Relaxed structures from a DFT study of an O vacancy holding one H in amorphous Ga-Zn oxide (Ga:Zn = 2:1)

They can include metastable forms and reference structures, such as a clean host or a free molecule. Learned potentials proposed many of the starting structures, and made any amorphous part.

A periodic cell (Ga48O96Zn24), relaxed in r2SCAN:
168
Lattice="12.7984 0 0 0 12.7984 0 0 0 12.7984" pbc="T T T"
O 7.607 9.273 0.112
O 0.45 0.436 0.195
Ga 12.498 4.714 0.174
O 10.366 1.449 0.385
O 6.709 4.132 0.5
O 5.158 11.089 0.724
Ga 9.672 12.576 0.811
O 9.017 6.589 0.892
Zn 12.482 7.862 0.858
Ga 3.454 1.444 1.036
O 5.343 1.525 1.015
O 9.616 4.014 1.022
Ga 4.527 7.483 1.021
Zn 2.926 4.671 1.145
O 7.825 12.631 1.191
O 12.338 3.155 1.321
Zn 7.24 5.912 1.252
Zn 9.018 8.544 1.303
Ga 6.413 9.951 1.383
O 12.057 5.989 1.626
O 2.456 2.863 1.654
O 10.895 8.941 1.727
Ga 10.616 2.684 1.777
Ga 6.102 2.973 1.936
O 2.791 12.797 1.895
Zn 10.238 5.564 2.14
O 3.852 6.146 2.057
Zn 0.92 12.548 2.072
O 5.522 8.535 2.217
O 7.737 2.386 2.327
O 0.997 7.84 2.325
Zn 4.037 11.494 2.324
O 10.605 12.144 2.328
Ga 0.899 2.809 2.669
Ga 11.305 10.513 2.667
O 0.327 10.747 2.652
O 3.213 9.771 2.795
O 7.502 10.496 2.758
O 4.84 3.746 2.989
Ga 7.229 12.326 2.962
O 6.75 5.74 3.058
O 0.324 1.179 3.212
Ga 0.481 6.271 3.225
Ga 1.462 9.381 3.183
O 8.643 7.989 3.286
O 5.439 12.389 3.426
O 10.32 2.22 3.494
O 0.571 4.403 3.518
Ga 4.947 5.698 3.535
Zn 10.572 8.093 3.613
Zn 11.366 0.593 3.716
Ga 4.503 8.995 3.869
Ga 8.521 2.198 3.961
O 9.675 5.438 4.01
Ga 8.065 6.365 4.134
O 8.254 0.336 4.227
O 11.926 7.042 4.323
O 10.511 9.919 4.301
Zn 7.897 9.394 4.366
O 4.716 7.338 4.566
Ga 4.21 3.249 4.708
O 2.418 3.035 4.779
O 1.669 6.241 4.769
Ga 4.624 0.029 5.022
O 1.53 9.252 5.044
O 2.802 12.552 5.003
O 4.489 10.203 5.248
O 5.235 1.833 5.285
O 7.911 3.271 5.263
O 4.673 4.948 5.281
Ga 10.993 5.797 5.308
O 11.559 12.269 5.29
Ga 1.215 4.453 5.388
Zn 1.93 1.307 5.695
O 7.538 7.059 5.684
O 7.203 10.466 5.706
Zn 2.615 10.767 5.751
Ga 10.879 10.683 5.92
Zn 8.112 12.19 5.901
O 12.159 4.649 6.006
Ga 1.583 7.645 5.954
O 0.214 2.027 6.109
Ga 4.466 6.529 6.254
Ga 6.835 2.366 6.368
Ga 11.911 0.696 6.577
O 10.257 6.967 6.63
Ga 5.697 10.632 6.724
O 5.066 12.374 6.769
O 9.448 11.146 6.939
O 7.726 0.877 7.068
O 3.032 7.287 7.052
O 10.543 1.719 7.248
Zn 11.671 3.315 7.247
O 1.916 4.579 7.177
Ga 8.441 6.71 7.188
O 11.905 9.732 7.151
O 0.478 7.307 7.407
O 2.837 1.635 7.511
Ga 11.601 7.891 7.58
Zn 4.696 1.304 7.747
O 5.827 3 7.741
O 5.631 6.486 7.691
O 2.093 10.584 7.687
O 4.885 9.367 7.866
O 12.618 12.509 7.98
Ga 2.054 3.101 8.206
O 8.159 5.263 8.249
Ga 0.322 10.736 8.222
Ga 9.12 1.22 8.267
O 7.944 8.128 8.347
Zn 6.172 4.776 8.436
Zn 1.927 6.192 8.389
Ga 6.043 8.066 8.537
O 6.779 11.14 8.534
Ga 8.61 11.102 8.574
O 0.264 2.655 8.803
O 10.864 4.301 8.903
Ga 3.417 10.057 8.851
O 8.409 2.562 9.249
O 10.997 7.72 9.305
O 9.4 12.564 9.34
Ga 0.246 0.866 9.373
Ga 9.114 4.219 9.413
O 5.251 0.981 9.673
Ga 9.293 8.264 9.684
O 2.718 3.334 9.93
Ga 12.328 4.006 9.936
O 0.697 5.439 9.919
Ga 5.792 11.993 9.86
Zn 6.64 2.367 10.041
O 2.464 8.924 9.994
O 9.126 10.039 10.017
O 12.654 10.572 9.99
O 1.81 0.347 10.098
O 3.212 6.185 10.065
O 4.267 11.012 10.195
O 6.16 4.271 10.312
O 5.546 8.075 10.296
Zn 3.435 1.585 10.35
O 11.732 0.719 10.63
Zn 12.39 6.956 10.587
Zn 10.833 11.788 10.554
Ga 3.734 7.752 10.759
Ga 2.424 4.812 11.056
O 8.672 7.297 11.078
Ga 1.051 9.672 11.099
O 8.888 4.458 11.275
O 6.747 12.002 11.441
O 12.291 3.301 11.611
Zn 6.906 7.877 11.646
Zn 8.243 10.774 11.664
O 7.479 1.884 11.883
Ga 5.571 4.817 11.901
O 11.385 5.847 11.852
O 0.184 8.282 11.862
Ga 1.789 12.643 11.879
Ga 9.599 5.995 12.006
O 3.347 0.825 12.121
Zn 3.948 10.489 12.133
Ga 12.02 1.582 12.247
O 2.006 10.84 12.154
O 3.884 4.382 12.264
O 9.95 11.414 12.265
O 3.772 8.438 12.472
Ga 8.336 3.283 12.653
O 1.457 5.155 12.657
O 5.89 6.578 12.74
Ga 6.588 0.521 12.762

A periodic cell (Ga48HO95Zn24, charge +1), relaxed in r2SCAN:
168
Lattice="12.7984 0 0 0 12.7984 0 0 0 12.7984" pbc="T T T"
Ga 6.663 0.565 0.03
O 7.616 9.255 0.067
O 0.501 0.452 0.244
Ga 12.482 4.726 0.169
O 10.379 1.45 0.436
O 6.699 4.144 0.486
O 5.123 11.01 0.748
O 8.986 6.612 0.883
Ga 4.486 7.36 0.88
Zn 12.483 7.869 0.87
Ga 9.704 12.578 0.877
O 9.675 4.048 0.999
Ga 3.494 1.42 1.069
O 5.385 1.507 1.073
Zn 2.896 4.615 1.067
Zn 7.193 5.957 1.222
O 12.366 3.115 1.309
Zn 9.019 8.569 1.323
Ga 6.413 9.886 1.34
O 7.852 12.625 1.264
O 2.466 2.835 1.642
O 12.057 5.986 1.621
O 10.909 8.946 1.736
Ga 10.626 2.709 1.803
Ga 6.141 2.992 1.937
O 2.846 0 1.974
O 3.858 6.048 1.967
O 5.548 8.37 2.026
Zn 10.22 5.606 2.136
Zn 0.965 12.551 2.098
O 7.806 2.463 2.289
O 1.023 7.83 2.334
Zn 4.055 11.453 2.352
O 10.681 12.137 2.362
Ga 0.93 2.8 2.686
Ga 11.386 10.499 2.676
O 0.412 10.732 2.661
O 7.46 10.416 2.761
O 4.845 3.683 3.003
O 6.718 5.731 3.037
O 3.29 9.76 2.962
Ga 7.219 12.233 3.006
Ga 0.454 6.266 3.223
Ga 1.52 9.349 3.202
O 0.393 1.168 3.281
O 8.594 8.031 3.288
O 10.347 2.221 3.517
O 0.529 4.39 3.518
Ga 4.907 5.6 3.491
O 5.437 12.274 3.536
Zn 11.413 0.601 3.741
Zn 10.507 8.129 3.65
Ga 4.688 8.804 3.68
Ga 8.538 2.197 3.939
O 9.626 5.451 4.005
Ga 8.03 6.395 4.095
O 8.261 0.334 4.195
O 11.883 7.042 4.291
O 10.65 9.929 4.321
O 4.514 7.194 4.479
Zn 7.598 9.294 4.456
H 5.565 9.687 4.584
O 2.392 3.016 4.72
Ga 4.189 3.2 4.718
O 1.621 6.233 4.776
O 2.793 12.488 5.003
Ga 4.614 0.029 5.075
O 1.527 9.274 5.086
O 5.214 1.788 5.316
O 7.891 3.229 5.254
O 4.696 4.867 5.294
Ga 10.953 5.816 5.293
O 11.611 12.291 5.34
Ga 1.156 4.434 5.378
Zn 1.886 1.309 5.621
O 7.518 7.214 5.618
O 7.132 10.608 5.764
Zn 2.225 10.908 5.818
Ga 10.925 10.694 5.936
Zn 8.244 12.235 5.871
O 12.106 4.662 6.002
Ga 1.566 7.634 5.958
O 0.213 2.065 6.131
Ga 4.39 6.451 6.21
Ga 6.836 2.34 6.382
Ga 11.911 0.739 6.626
O 10.22 7.007 6.605
O 4.909 12.305 6.834
O 9.463 11.13 6.948
O 3.023 7.288 7.049
O 7.705 0.838 7.099
O 1.892 4.564 7.141
Ga 8.394 6.776 7.143
Ga 5.969 10.857 7.114
O 10.498 1.748 7.21
O 11.906 9.748 7.203
Zn 11.596 3.36 7.257
O 2.798 1.627 7.441
O 0.45 7.299 7.397
O 5.617 6.485 7.607
Ga 11.579 7.891 7.577
O 5.805 2.991 7.724
O 2.022 10.639 7.732
Zn 4.635 1.353 7.794
O 4.896 9.462 7.769
O 12.584 12.546 8.042
Ga 1.992 3.074 8.163
O 8.133 5.304 8.186
Ga 9.114 1.251 8.282
O 7.895 8.181 8.316
Ga 0.254 10.768 8.312
Zn 6.155 4.778 8.387
Zn 1.883 6.169 8.363
Ga 5.983 8.061 8.46
Ga 8.729 11.152 8.63
O 6.867 11.252 8.708
O 0.213 2.667 8.809
Ga 3.413 10.114 8.826
O 10.824 4.33 8.905
O 8.383 2.606 9.217
O 10.973 7.73 9.297
Ga 0.238 0.899 9.435
Ga 9.065 4.276 9.4
O 9.487 12.622 9.369
O 5.234 1.025 9.707
Ga 9.263 8.273 9.659
O 2.685 3.338 9.875
Ga 12.284 4.024 9.943
O 0.665 5.446 9.9
O 2.446 8.97 9.947
O 3.183 6.181 10.002
O 9.146 10.044 10.042
Ga 5.766 12.07 10.008
O 1.822 0.381 10.122
Zn 6.651 2.383 10.064
O 12.625 10.608 10.076
O 5.499 8.108 10.22
O 4.281 11.012 10.198
O 6.168 4.277 10.261
Zn 3.421 1.657 10.424
Zn 12.371 6.971 10.585
O 11.768 0.749 10.726
Ga 3.691 7.755 10.679
Zn 10.888 11.827 10.657
Ga 2.393 4.816 11.005
O 8.633 7.282 11.025
Ga 1.055 9.674 11.125
O 8.867 4.484 11.269
O 6.761 12.024 11.535
O 12.263 3.33 11.619
Zn 6.876 7.885 11.571
Zn 8.265 10.776 11.694
O 7.514 1.907 11.899
Ga 5.566 4.784 11.855
O 11.367 5.878 11.854
O 0.205 8.271 11.87
Ga 1.805 12.651 11.895
Ga 9.58 6.023 11.997
O 3.385 0.806 12.15
Zn 3.931 10.443 12.143
O 3.87 4.34 12.184
O 2.013 10.845 12.167
Ga 12.061 1.628 12.342
O 9.954 11.423 12.315
O 3.707 8.391 12.407
O 1.443 5.151 12.617
O 5.881 6.544 12.622
Ga 8.361 3.315 12.674

A periodic cell (Ga48HO95Zn24, charge +1), relaxed in HSE06:
168
Lattice="12.7984 0 0 0 12.7984 0 0 0 12.7984" pbc="T T T"
Ga 6.675 0.573 0.035
O 7.611 9.254 0.072
O 0.499 0.461 0.231
Ga 12.475 4.729 0.165
O 10.392 1.432 0.433
O 6.691 4.141 0.483
O 5.112 10.99 0.75
O 8.982 6.604 0.88
Ga 4.488 7.346 0.872
Zn 12.487 7.876 0.878
Ga 9.707 12.57 0.879
O 9.66 4.034 0.996
Ga 3.486 1.416 1.067
O 5.379 1.506 1.062
Zn 2.889 4.613 1.064
Zn 7.191 5.946 1.227
O 12.349 3.135 1.308
Zn 9.017 8.56 1.331
Ga 6.405 9.879 1.337
O 7.855 12.624 1.266
O 12.058 5.987 1.62
O 2.47 2.832 1.651
O 10.906 8.95 1.741
Ga 10.618 2.697 1.785
Ga 6.132 2.985 1.93
O 3.865 6.043 1.967
O 5.534 8.367 2.016
O 2.844 12.793 1.964
Zn 10.222 5.595 2.126
Zn 0.964 12.554 2.088
O 7.788 2.454 2.287
O 1.025 7.834 2.344
Zn 4.057 11.455 2.354
O 10.68 12.124 2.359
Ga 0.913 2.804 2.66
Ga 11.393 10.496 2.679
O 0.414 10.728 2.657
O 7.444 10.415 2.755
O 4.857 3.684 3.009
O 6.72 5.745 3.043
O 3.289 9.768 2.991
Ga 7.213 12.228 3.002
O 0.371 1.178 3.247
Ga 0.453 6.269 3.224
Ga 1.521 9.352 3.209
O 8.592 8.034 3.296
O 10.333 2.209 3.493
O 0.582 4.399 3.499
Ga 4.912 5.601 3.491
O 5.437 12.276 3.54
Zn 11.408 0.599 3.74
Zn 10.505 8.141 3.661
Ga 4.683 8.792 3.668
Ga 8.532 2.184 3.924
O 9.63 5.462 4.001
Ga 8.036 6.398 4.097
O 8.249 0.326 4.191
O 11.874 7.033 4.281
O 10.68 9.93 4.328
O 4.517 7.192 4.479
Zn 7.565 9.291 4.452
H 5.579 9.672 4.57
Ga 4.2 3.207 4.721
O 2.41 3.024 4.76
O 1.609 6.242 4.782
O 2.802 12.498 5.03
Ga 4.62 0.035 5.077
O 1.526 9.276 5.088
O 7.901 3.215 5.242
O 5.218 1.792 5.316
O 4.695 4.876 5.288
Ga 10.959 5.81 5.287
Ga 1.171 4.442 5.371
O 11.579 12.3 5.351
O 7.534 7.201 5.624
Zn 1.915 1.327 5.67
O 7.116 10.609 5.769
Zn 2.233 10.906 5.826
Ga 10.922 10.696 5.944
Zn 8.237 12.23 5.87
O 12.109 4.641 5.968
Ga 1.567 7.639 5.96
O 0.216 2.043 6.144
Ga 4.394 6.454 6.207
Ga 6.849 2.338 6.372
Ga 11.908 0.733 6.635
O 10.232 6.992 6.61
O 4.923 12.315 6.831
O 9.449 11.105 6.944
O 3.025 7.287 7.037
O 7.724 0.846 7.091
O 1.878 4.567 7.15
Ga 8.406 6.769 7.145
Ga 5.967 10.864 7.123
O 10.51 1.748 7.227
O 11.906 9.751 7.207
Zn 11.619 3.356 7.253
O 0.45 7.312 7.394
O 2.812 1.645 7.482
O 5.613 6.486 7.605
Ga 11.579 7.894 7.577
O 5.825 2.992 7.711
O 2.028 10.64 7.741
Zn 4.656 1.359 7.792
O 4.902 9.469 7.783
O 12.595 12.539 8.041
Ga 1.996 3.091 8.18
O 8.146 5.301 8.189
Ga 9.121 1.254 8.282
O 7.895 8.164 8.319
Ga 0.259 10.765 8.313
Zn 6.169 4.777 8.387
Zn 1.874 6.174 8.36
Ga 5.983 8.056 8.458
Ga 8.723 11.155 8.626
O 6.865 11.274 8.708
O 0.224 2.665 8.818
Ga 3.417 10.12 8.835
O 10.832 4.319 8.907
O 8.393 2.601 9.225
O 10.965 7.74 9.291
Ga 0.246 0.897 9.426
Ga 9.077 4.269 9.395
O 9.496 12.616 9.351
O 5.236 1.028 9.712
Ga 9.259 8.277 9.657
O 2.677 3.347 9.891
Ga 12.288 4.018 9.946
O 0.652 5.447 9.907
O 3.161 6.193 10
O 2.455 8.981 9.957
O 9.118 10.042 10.033
Ga 5.766 12.077 10.017
O 1.819 0.377 10.123
Zn 6.657 2.386 10.067
O 12.629 10.599 10.07
O 5.497 8.097 10.214
O 4.29 11.013 10.2
O 6.159 4.275 10.265
Zn 3.412 1.651 10.415
Zn 12.357 6.971 10.595
O 11.778 0.745 10.714
Ga 3.692 7.755 10.673
Zn 10.883 11.834 10.657
Ga 2.386 4.828 11.007
O 8.639 7.292 11.027
Ga 1.052 9.674 11.125
O 8.863 4.493 11.261
O 6.758 12.035 11.542
O 12.248 3.327 11.62
Zn 6.877 7.881 11.57
Zn 8.26 10.775 11.698
O 7.516 1.914 11.905
Ga 5.565 4.789 11.855
O 11.355 5.877 11.861
O 0.202 8.277 11.871
Ga 1.802 12.653 11.892
Ga 9.573 6.027 11.994
Zn 3.921 10.43 12.143
O 3.365 0.823 12.15
O 3.867 4.383 12.183
O 2.006 10.849 12.159
Ga 12.056 1.623 12.325
O 9.948 11.427 12.311
O 3.712 8.373 12.402
O 1.434 5.139 12.614
O 5.888 6.54 12.623
Ga 8.35 3.33 12.662

A periodic cell (Ga48O96Zn24), relaxed in HSE06:
168
Lattice="12.7984 0 0 0 12.7984 0 0 0 12.7984" pbc="T T T"
O 7.6 9.269 0.118
O 0.452 0.443 0.184
Ga 12.493 4.718 0.171
O 10.38 1.432 0.385
O 6.7 4.131 0.496
O 5.147 11.065 0.728
Ga 9.674 12.571 0.818
O 9.012 6.58 0.889
Zn 12.487 7.87 0.865
Ga 3.451 1.441 1.034
O 5.34 1.524 1.007
O 9.608 4.002 1.016
Ga 4.531 7.473 1.02
Zn 2.92 4.669 1.137
O 7.828 12.633 1.198
O 12.324 3.173 1.322
Zn 7.236 5.902 1.257
Zn 9.018 8.534 1.307
Ga 6.403 9.938 1.384
O 12.058 5.991 1.626
O 2.461 2.86 1.659
O 10.893 8.946 1.73
Ga 10.611 2.674 1.762
Ga 6.096 2.967 1.93
O 2.792 12.797 1.89
Zn 10.239 5.554 2.131
O 3.86 6.139 2.056
Zn 0.92 12.551 2.065
O 5.507 8.531 2.218
O 7.725 2.388 2.323
O 0.996 7.842 2.336
Zn 4.033 11.493 2.32
O 10.607 12.134 2.327
Ga 0.889 2.814 2.648
Ga 11.312 10.511 2.67
O 0.328 10.744 2.652
O 3.207 9.773 2.812
O 7.484 10.492 2.755
O 4.851 3.745 2.994
Ga 7.218 12.317 2.961
O 6.751 5.752 3.063
O 0.312 1.189 3.188
Ga 0.476 6.273 3.228
Ga 1.459 9.383 3.189
O 8.645 7.992 3.289
O 5.435 12.386 3.429
O 10.308 2.207 3.472
O 0.614 4.41 3.501
Ga 4.952 5.699 3.533
Zn 10.573 8.105 3.621
Zn 11.367 0.592 3.717
Ga 8.516 2.186 3.945
Ga 4.488 8.987 3.874
O 9.678 5.449 4.006
Ga 8.071 6.369 4.132
O 8.236 0.331 4.22
O 11.917 7.032 4.316
O 10.542 9.922 4.308
Zn 7.88 9.393 4.364
O 4.716 7.335 4.565
Ga 4.217 3.255 4.708
O 2.432 3.044 4.809
O 1.654 6.246 4.776
Ga 4.625 0.037 5.02
O 1.532 9.251 5.046
O 2.81 12.558 5.021
O 7.918 3.254 5.25
O 5.236 1.838 5.284
O 4.67 4.953 5.274
Ga 10.995 5.794 5.304
O 4.487 10.184 5.256
O 11.531 12.281 5.305
Ga 1.223 4.458 5.383
Zn 1.951 1.321 5.724
O 7.561 7.058 5.684
O 7.194 10.466 5.707
Zn 2.621 10.766 5.757
Ga 10.88 10.685 5.929
Zn 8.113 12.188 5.901
O 12.155 4.629 5.974
Ga 1.583 7.647 5.955
O 0.218 2.01 6.123
Ga 4.467 6.528 6.25
Ga 6.845 2.362 6.358
Ga 11.91 0.693 6.591
O 10.268 6.956 6.636
Ga 5.692 10.633 6.72
O 5.08 12.377 6.756
O 9.435 11.116 6.936
O 3.033 7.281 7.041
O 7.744 0.884 7.061
Zn 11.688 3.312 7.244
O 1.899 4.578 7.184
Ga 8.451 6.707 7.19
O 11.909 9.736 7.154
O 10.553 1.718 7.263
O 0.476 7.319 7.405
O 2.85 1.649 7.538
Ga 11.601 7.896 7.581
Zn 4.71 1.307 7.744
O 5.844 3 7.728
O 5.632 6.486 7.682
O 2.099 10.586 7.698
O 4.897 9.377 7.879
O 12.63 12.505 7.982
Ga 2.054 3.111 8.217
O 8.172 5.259 8.246
Ga 0.329 10.734 8.226
Ga 9.124 1.223 8.267
Zn 6.186 4.774 8.433
Zn 1.919 6.193 8.384
O 7.942 8.113 8.351
Ga 6.042 8.058 8.532
O 6.778 11.165 8.541
Ga 8.603 11.105 8.572
O 0.27 2.653 8.813
O 10.871 4.29 8.908
Ga 3.424 10.064 8.859
O 8.418 2.559 9.254
O 10.989 7.732 9.3
O 9.411 12.56 9.322
Ga 0.252 0.863 9.369
Ga 9.123 4.213 9.408
O 5.251 0.986 9.675
Ga 9.288 8.271 9.683
O 2.709 3.342 9.938
Ga 12.332 4 9.94
O 0.684 5.439 9.924
Ga 5.793 12.003 9.87
Zn 6.643 2.372 10.041
O 2.477 8.936 10.004
O 9.1 10.038 10.013
O 12.664 10.562 9.986
O 1.807 0.346 10.101
O 3.19 6.196 10.063
O 4.276 11.014 10.198
Zn 3.426 1.585 10.346
O 6.154 4.274 10.314
O 5.545 8.06 10.289
O 11.742 0.715 10.625
Zn 12.376 6.958 10.595
Zn 10.823 11.801 10.561
Ga 3.735 7.75 10.754
Ga 2.417 4.821 11.053
O 8.678 7.307 11.08
Ga 1.052 9.672 11.099
O 8.885 4.469 11.267
O 6.743 12.015 11.451
O 12.277 3.299 11.613
Zn 6.905 7.872 11.645
Zn 8.235 10.773 11.671
O 7.484 1.893 11.888
Ga 5.57 4.822 11.9
O 11.375 5.847 11.859
O 0.186 8.286 11.863
Ga 1.789 12.645 11.877
Ga 9.593 6 12.002
O 3.331 0.841 12.122
Zn 3.94 10.475 12.132
O 2.001 10.845 12.147
Ga 12.019 1.578 12.236
O 3.882 4.415 12.256
O 9.94 11.419 12.265
O 3.78 8.42 12.468
Ga 8.328 3.3 12.642
O 1.449 5.143 12.651
O 5.896 6.575 12.741
Ga 6.605 0.533 12.767

A periodic cell (Ga48HO95Zn24, net moment 1 μB), relaxed in r2SCAN:
168
Lattice="12.7984 0 0 0 12.7984 0 0 0 12.7984" pbc="T T T"
O 7.693 9.282 0.009
Ga 6.689 0.617 0.056
O 0.554 0.472 0.236
Ga 12.461 4.729 0.183
O 10.437 1.421 0.435
O 6.641 4.245 0.503
O 5.154 10.9 0.743
Zn 12.423 7.791 0.835
O 8.843 6.609 0.901
Ga 9.741 12.563 0.854
O 9.718 4.053 0.974
Ga 3.519 1.389 1.093
O 5.403 1.527 1.121
Zn 2.969 4.644 1.132
Zn 6.796 6.368 1.211
O 12.392 3.092 1.291
Zn 9.021 8.552 1.321
Ga 6.452 9.765 1.322
O 7.895 12.661 1.254
Ga 4.003 7.885 1.419
O 2.488 2.808 1.658
O 11.985 5.94 1.653
O 10.912 8.905 1.738
Ga 10.648 2.705 1.773
O 5.791 8.135 1.812
Ga 6.109 3.108 1.926
O 2.897 12.712 1.972
Zn 10.101 5.614 2.124
O 3.737 6.189 2.091
Zn 1.003 12.52 2.072
O 7.786 2.54 2.235
O 1.013 7.721 2.267
Zn 4.101 11.34 2.303
O 10.72 12.092 2.333
Ga 11.426 10.457 2.648
O 0.466 10.668 2.6
Ga 0.939 2.764 2.671
O 3.356 9.344 2.668
O 7.547 10.402 2.68
O 4.775 3.788 2.953
O 6.669 5.721 3.039
Ga 7.222 12.196 2.953
Ga 1.504 9.238 3.121
O 0.401 1.123 3.249
Ga 0.412 6.192 3.22
O 8.584 8.019 3.331
O 10.334 2.188 3.471
O 0.488 4.322 3.535
Ga 4.871 5.742 3.535
O 5.441 12.189 3.501
Zn 11.413 0.582 3.703
Zn 10.483 8.117 3.681
Ga 8.52 2.191 3.869
O 9.603 5.451 4.017
Ga 7.984 6.367 4.096
H 5.724 9.667 4.068
O 8.22 0.332 4.155
O 11.886 7.034 4.298
O 10.754 9.914 4.315
Ga 4.301 9.105 4.387
Zn 7.486 9.278 4.381
O 2.409 2.995 4.733
Ga 4.195 3.241 4.661
O 4.54 7.322 4.652
O 1.609 6.163 4.761
Ga 4.632 0.042 5.019
O 1.636 9.168 4.99
O 2.819 12.462 5.01
O 5.247 1.804 5.164
O 7.908 3.223 5.201
O 4.665 4.913 5.278
Ga 10.931 5.816 5.294
O 11.559 12.337 5.338
Ga 1.132 4.364 5.394
Zn 1.937 1.279 5.651
O 7.462 7.113 5.651
O 7.088 10.582 5.737
Zn 2.549 10.749 5.819
Zn 8.214 12.208 5.826
Ga 1.558 7.55 5.949
Ga 10.934 10.716 5.925
O 12.08 4.661 6.011
O 0.263 2.092 6.104
Ga 6.827 2.327 6.297
Ga 4.397 6.43 6.303
Ga 11.949 0.778 6.602
O 10.205 7.022 6.602
O 4.972 12.375 6.795
O 9.431 11.091 6.901
O 7.732 0.849 7.039
O 2.989 7.253 7.098
Ga 5.95 10.871 7.103
O 10.532 1.769 7.211
O 1.873 4.572 7.162
Ga 8.383 6.758 7.158
O 11.933 9.772 7.178
Zn 11.575 3.396 7.292
O 0.431 7.292 7.385
O 2.817 1.636 7.463
O 5.772 3.001 7.599
Ga 11.572 7.919 7.557
O 5.588 6.461 7.716
O 2.09 10.572 7.72
Zn 4.66 1.362 7.805
O 4.908 9.453 7.762
O 12.65 12.562 8.002
Ga 9.117 1.27 8.237
Ga 2.009 3.084 8.177
O 8.138 5.289 8.211
O 7.885 8.173 8.323
Ga 0.321 10.776 8.267
Zn 6.175 4.717 8.402
Zn 1.886 6.181 8.434
Ga 5.979 8.063 8.512
Ga 8.726 11.167 8.595
O 6.862 11.279 8.694
O 0.216 2.678 8.8
O 10.821 4.342 8.941
Ga 3.439 10.03 8.874
O 8.384 2.601 9.208
O 10.973 7.76 9.278
O 9.519 12.632 9.307
Ga 0.271 0.904 9.417
Ga 9.062 4.274 9.444
O 5.256 1.044 9.71
Ga 9.264 8.296 9.653
O 2.665 3.353 9.901
Ga 12.307 4.035 9.943
O 0.66 5.478 9.925
O 2.506 8.913 10.028
O 9.159 10.075 10.009
O 12.684 10.608 10.032
Ga 5.768 12.084 10.016
O 1.862 0.431 10.116
Zn 6.705 2.343 10.148
O 3.214 6.177 10.132
O 6.079 4.168 10.242
O 4.274 11.043 10.193
O 5.471 8.269 10.251
Zn 3.469 1.711 10.472
Zn 12.323 6.981 10.588
Zn 10.91 11.828 10.612
O 11.81 0.74 10.715
Ga 3.775 7.704 10.889
O 8.648 7.306 11.012
Ga 2.416 4.796 11.093
Ga 1.082 9.653 11.118
O 8.817 4.511 11.289
O 6.77 12.079 11.541
O 12.261 3.345 11.616
Zn 6.874 7.878 11.578
Zn 8.272 10.803 11.678
Ga 5.52 4.802 11.822
O 11.327 5.921 11.902
O 0.164 8.289 11.863
Ga 1.834 12.66 11.868
O 7.544 1.958 11.95
Ga 9.52 6.045 12.04
Zn 3.933 10.456 12.109
O 3.431 0.782 12.164
O 3.861 4.208 12.241
O 2.006 10.862 12.155
Ga 12.095 1.63 12.334
O 5.751 6.543 12.346
O 9.98 11.436 12.272
O 3.571 8.477 12.546
O 1.442 5.143 12.683
Ga 8.275 3.422 12.767
